Relaxed crystal structures

CaPt2SnO6 (P2/m), relaxed in HSE06:
{"group": "P2/m", "cell": {"a": 6.382, "b": 3.236, "c": 6.241, "beta": 109.53}, "sites": [["Pt", "1a", 0, 0, 0], ["Pt", "1f", 0, 0.5, 0.5], ["Sn", "1e", 0.5, 0.5, 0], ["Ca", "1g", 0.5, 0, 0.5], ["O", "2m", 0.0685, 0, 0.3362], ["O", "2m", 0.3309, 0, 0.0766], ["O", "2n", 0.6694, 0.5, 0.3399]]}

BaRh2SnO6 (Cmcm), relaxed in HSE06:
{"group": "Cmcm", "cell": {"a": 9.176, "b": 5.402, "c": 12.315}, "sites": [["Sn", "4a", 0, 0, 0], ["Rh", "8e", 0.3325, 0, 0], ["Ba", "4c", 0, 0.6346, 0.25], ["O", "8f", 0, 0.3369, 0.0827], ["O", "16h", 0.1675, 0.8281, 0.0841]]}

BaSnIr2O6 (Cmcm), relaxed in HSE06:
{"group": "Cmcm", "cell": {"a": 9.344, "b": 5.526, "c": 12.096}, "sites": [["Sn", "4a", 0, 0, 0], ["Ir", "8e", 0.3327, 0, 0], ["Ba", "4c", 0, 0.6281, 0.25], ["O", "8f", 0, 0.3347, 0.0814], ["O", "16h", 0.1677, 0.8279, 0.0825]]}

BaSnIr2O6 (C2/m), relaxed in HSE06:
{"group": "C2/m", "cell": {"a": 5.529, "b": 9.339, "c": 6.222, "beta": 103.57}, "sites": [["Sn", "2a", 0, 0, 0], ["Ir", "4g", 0, 0.3328, 0], ["Ba", "2d", 0, 0.5, 0.5], ["O", "4i", 0.7087, 0, 0.1624], ["O", "8j", 0.2159, 0.1677, 0.1653]]}

K2SnTeO6 (R3), relaxed in HSE06:
{"group": "R3", "cell": {"a": 5.421, "c": 18.322}, "sites": [["Sn", "3a", 0, 0, 0.163], ["Te", "3a", 0, 0, 0.8352], ["K", "3a", 0, 0, 0.3585], ["K", "3a", 0, 0, 0.639], ["O", "9b", 0.3472, 0.0725, 0.2278], ["O", "9b", 0.6908, 0.9526, 0.772]]}

BaGa2SnO6 (C2/m), relaxed in HSE06:
{"group": "C2/m", "cell": {"a": 5.233, "b": 9.025, "c": 6.494, "beta": 103.81}, "sites": [["Sn", "2a", 0, 0, 0], ["Ga", "4g", 0, 0.3315, 0], ["Ba", "2d", 0, 0.5, 0.5], ["O", "4i", 0.7061, 0, 0.1649], ["O", "8j", 0.2228, 0.1689, 0.1657]]}

SrSnIr2O6 (C2/m), relaxed in HSE06:
{"group": "C2/m", "cell": {"a": 5.524, "b": 9.296, "c": 5.884, "beta": 104.66}, "sites": [["Sn", "2a", 0, 0, 0], ["Ir", "4g", 0, 0.3325, 0], ["Sr", "2d", 0, 0.5, 0.5], ["O", "4i", 0.7105, 0, 0.1742], ["O", "8j", 0.2212, 0.1663, 0.1769]]}

BaSnIr2O6 (P63/m), relaxed in HSE06:
{"group": "P6_3/m", "cell": {"a": 5.456, "c": 12.268}, "sites": [["Sn", "2b", 0, 0, 0], ["Ir", "4f", "1/3", "2/3", -0.0039], ["Ba", "2c", "1/3", "2/3", 0.25], ["O", "12i", 0.3343, 0.9938, 0.0811]]}

BaGa2SnO6 (P63/m), relaxed in HSE06:
{"group": "P6_3/m", "cell": {"a": 5.225, "c": 12.556}, "sites": [["Sn", "2b", 0, 0, 0], ["Ga", "4f", "1/3", "2/3", -0.014], ["Ba", "2c", "1/3", "2/3", 0.25], ["O", "12i", 0.3381, 0.9932, 0.0829]]}

PbSnIr2O6 (P63/m), relaxed in HSE06:
{"group": "P6_3/m", "cell": {"a": 5.459, "c": 11.71}, "sites": [["Sn", "2b", 0, 0, 0], ["Ir", "4f", "1/3", "2/3", -0.0049], ["Pb", "2c", "1/3", "2/3", 0.25], ["O", "12i", 0.3341, 0.9925, 0.0846]]}

BaSnIr2O6 (R-3), relaxed in HSE06:
{"group": "R-3", "cell": {"a": 5.457, "c": 18.417}, "sites": [["Ba", "3a", 0, 0, 0], ["Sn", "3b", 0, 0, 0.5], ["Ir", "6c", 0, 0, 0.1692], ["O", "18f", 0.3274, 0.0012, 0.1126]]}
